Relaxed structures: P-3m1 Ni2In3(01-11) on Fm-3m TiC(100)

1 cell of Ni2In3(01-11) on 3 of TiC(100), with [2-1-10] along [001]; the film is strained by +0.0% and −1.2% in the plane and +0.7% along its normal. The learned potential PET-MAD placed the film on the substrate, for up to three pairs of terminations. DFT then relaxed up to 6 Å on each side of the interface, with the rest of the substrate held and the rest of the film rigid, and the same atoms of each slab alone.

The strained slab of P-3m1 Ni2In3(01-11) alone (12 In and 8 Ni atoms), relaxed in r2SCAN+rVV10:
20
Lattice="3.0589 3.0589 0 -6.1178 3.0589 0 0 0 25.6" pbc="T T F"
In -1.898 1.893 7.338
Ni -1.453 4.506 7.782
In -4.008 4 7.928
Ni -0.261 0.253 8.753
In 0.129 2.923 9.161
In -1.834 4.893 10.299
Ni -4.498 4.5 10.676
In -0.875 0.871 11.236
Ni -0.307 3.355 11.88
In -2.993 2.986 12.234
In 1.203 1.851 13.375
Ni -1.482 1.478 13.718
In -0.91 3.963 14.346
Ni -3.413 3.409 14.921
In -3.02 6.073 15.289
In -1.926 1.922 16.437
Ni -1.539 4.598 16.835
In -3.917 3.914 17.665
Ni -0.357 0.358 17.809
In 0.11 2.946 18.304
